Relaxed structures: P63/mmc LiO(11-20) on Fm-3m CaF2(110)

1 cell of LiO(11-20) on 2 of CaF2(110), with [1-100] along [001]; the film is strained by +1.5% and +1.1% in the plane and −0.2% along its normal. The learned potential PET-MAD placed the film on the substrate, for up to three pairs of terminations. DFT then relaxed up to 6 Å on each side of the interface, with the rest of the substrate held and the rest of the film rigid, and the same atoms of each slab alone.

The interface (20 Ca, 40 F, 44 Li and 44 O atoms), relaxed in r2SCAN+rVV10:
148
Lattice="0 5.4269 0 -7.6747 0 0 0 0 48" pbc="T T F"
F -7.672 1.426 6.616
F -3.835 1.426 6.616
F -7.671 4 6.624
F -3.834 4 6.624
Ca -5.753 2.713 6.804
Ca -1.916 2.713 6.804
Ca -7.673 0 8.475
Ca -3.836 0 8.475
F -5.754 1.349 8.578
F -1.917 1.349 8.578
F -5.754 4.078 8.58
F -1.916 4.078 8.58
F -7.673 1.355 10.462
F -3.836 1.355 10.462
Ca -5.755 2.713 10.498
Ca -1.918 2.713 10.498
F -7.674 4.071 10.463
F -3.836 4.071 10.463
Ca -3.837 0 12.392
Ca 0 0 12.392
F -5.756 1.357 12.392
F -1.919 1.357 12.392
F -5.756 4.07 12.392
F -1.919 4.07 12.392
F -3.837 1.357 14.31
F 0 1.357 14.31
Ca -5.756 2.713 14.31
Ca -1.919 2.713 14.31
F -3.837 4.07 14.31
F 0 4.07 14.31
Ca -3.837 0 16.229
Ca 0 0 16.229
F -5.756 1.357 16.229
F -1.919 1.357 16.229
F -5.756 4.07 16.229
F -1.919 4.07 16.229
F -3.837 1.357 18.148
F 0 1.357 18.148
Ca -5.756 2.713 18.148
Ca -1.919 2.713 18.148
F -3.837 4.07 18.148
F 0 4.07 18.148
F -1.94 1.375 20.016
F -5.777 4.052 20.013
Ca -3.831 0.002 20.083
Ca 0.001 0 20.082
F -5.74 1.33 20.097
F -1.904 4.091 20.106
F -0.183 1.404 21.948
Ca -5.761 2.628 21.953
Ca -1.916 2.809 21.98
F -4.034 4.036 21.963
F -3.643 1.377 22.07
F -7.473 4.067 22.077
F -5.806 0.876 23.291
F -1.97 4.617 23.257
Ca -0.092 0.107 23.863
Ca -3.94 5.341 23.857
F -1.597 1.765 24.495
F -5.478 3.729 24.521
O -6.709 0.915 25.912
Li -0.457 2.7 25.893
Li -4.359 2.768 25.885
O -2.865 4.578 25.897
O -5.182 0.945 25.974
Li -2.097 0.861 26.018
O -1.339 4.542 25.958
Li -5.942 4.64 26.045
O -2.938 1.84 27.439
O -6.782 3.633 27.438
Li -2.217 3.65 27.442
Li -4.072 0.068 27.486
Li -6.052 1.822 27.468
O -1.408 1.845 27.482
O -5.252 3.63 27.486
Li -0.251 5.414 27.483
O -6.793 0.907 29.017
O -5.261 0.926 29.03
Li -2.178 0.93 29.018
Li -4.114 2.731 29.022
Li -0.287 2.749 29.008
Li -6.021 4.544 29.018
O -2.957 4.549 29.008
O -1.425 4.562 29.023
Li -4.114 0.021 30.558
Li -0.276 0.023 30.557
Li -6.032 1.829 30.559
O -2.961 1.801 30.556
O -1.429 1.883 30.558
O -6.797 3.593 30.556
Li -2.194 3.649 30.558
O -5.266 3.676 30.561
O -6.797 0.879 32.103
Li -2.194 0.935 32.104
O -5.266 0.963 32.107
Li -4.114 2.735 32.105
Li -0.276 2.736 32.104
Li -6.032 4.542 32.105
O -2.961 4.514 32.103
O -1.429 4.597 32.104
O -2.961 1.801 33.65
O -6.797 3.593 33.65
Li -4.114 0.021 33.651
Li -0.276 0.023 33.65
Li -6.032 1.829 33.652
O -1.429 1.883 33.651
Li -2.194 3.649 33.651
O -5.266 3.676 33.654
O -6.797 0.879 35.196
Li -2.194 0.935 35.197
O -5.266 0.963 35.201
Li -4.114 2.735 35.198
Li -0.276 2.736 35.197
Li -6.032 4.542 35.198
O -2.961 4.514 35.196
O -1.429 4.597 35.198
Li -4.114 0.021 36.744
Li -0.276 0.023 36.744
Li -6.032 1.829 36.745
O -2.961 1.801 36.743
O -1.429 1.883 36.744
O -6.797 3.593 36.743
Li -2.194 3.649 36.744
O -5.266 3.676 36.747
Li -4.117 2.737 38.202
Li -0.279 2.735 38.224
Li -2.195 0.888 38.289
O -6.798 0.951 38.265
O -5.262 0.969 38.268
O -2.96 4.508 38.264
O -1.427 4.526 38.267
Li -6.035 4.589 38.289
Li -6.033 1.925 39.774
Li -2.198 3.55 39.774
Li -4.117 0.025 39.852
Li -0.28 0.019 39.856
O -2.954 1.714 39.887
O -1.432 1.715 39.893
O -6.796 3.759 39.89
O -5.274 3.761 39.891
Li -4.116 2.736 41.15
Li -0.278 2.739 41.154
O -6.794 1.153 41.306
O -5.268 1.154 41.308
O -2.959 4.321 41.305
O -1.433 4.321 41.31
Li -2.194 0.562 41.355
Li -6.03 4.913 41.357

The strained slab of P63/mmc LiO(11-20) alone (44 Li and 44 O atoms), relaxed in r2SCAN+rVV10:
88
Lattice="0 5.4269 0 -7.6747 0 0 0 0 28.8" pbc="T T F"
Li -2.208 0.575 6.663
O -6.808 1.137 6.739
O -5.275 1.138 6.741
O -2.973 4.335 6.74
O -1.44 4.335 6.739
Li -6.04 4.897 6.663
Li -4.124 2.736 6.885
Li -0.287 2.736 6.878
Li -0.287 0.022 8.148
O -2.966 1.714 8.15
O -1.441 1.716 8.147
O -6.808 3.756 8.147
Li -4.125 0.024 8.155
O -5.282 3.759 8.15
Li -6.043 1.916 8.262
Li -2.207 3.557 8.261
Li -2.205 0.881 9.745
Li -6.043 4.591 9.745
O -6.808 0.951 9.788
O -5.274 0.968 9.789
Li -4.123 2.736 9.814
Li -0.287 2.735 9.791
O -2.973 4.505 9.787
O -1.439 4.521 9.787
Li -4.124 0.02 11.306
Li -0.286 0.021 11.305
Li -6.043 1.827 11.307
O -2.971 1.8 11.304
O -1.44 1.882 11.306
O -6.808 3.591 11.304
Li -2.204 3.647 11.306
O -5.276 3.675 11.309
O -6.808 0.878 12.851
Li -2.204 0.934 12.852
O -5.276 0.961 12.855
Li -4.124 2.733 12.852
Li -0.286 2.735 12.852
Li -6.043 4.541 12.853
O -2.971 4.513 12.851
O -1.44 4.595 12.852
Li -4.124 0.02 14.399
Li -0.286 0.021 14.398
Li -6.043 1.827 14.4
O -2.971 1.8 14.398
O -1.44 1.882 14.399
O -6.808 3.591 14.397
Li -2.204 3.647 14.399
O -5.276 3.675 14.402
O -6.808 0.878 15.944
Li -2.204 0.934 15.945
O -5.276 0.961 15.949
Li -4.124 2.733 15.946
Li -0.286 2.735 15.945
Li -6.043 4.541 15.946
O -2.971 4.513 15.944
O -1.44 4.595 15.945
Li -4.124 0.02 17.492
Li -0.286 0.021 17.491
Li -6.043 1.827 17.493
O -2.971 1.8 17.491
O -1.44 1.882 17.492
O -6.808 3.591 17.491
Li -2.204 3.647 17.492
O -5.276 3.675 17.495
Li -4.128 2.736 18.95
O -6.808 0.949 19.013
Li -2.205 0.886 19.037
O -5.272 0.967 19.016
Li -0.289 2.734 18.972
O -2.97 4.506 19.012
O -1.437 4.524 19.015
Li -6.045 4.588 19.037
Li -6.044 1.923 20.522
Li -2.208 3.549 20.522
Li -4.128 0.024 20.6
Li -0.29 0.018 20.604
O -2.964 1.712 20.635
O -1.442 1.713 20.641
O -6.806 3.757 20.638
O -5.284 3.76 20.639
Li -4.126 2.735 21.898
Li -0.288 2.737 21.902
Li -2.204 0.56 22.103
O -6.804 1.151 22.054
O -5.278 1.152 22.055
O -2.969 4.319 22.053
O -1.443 4.319 22.058
Li -6.04 4.912 22.105
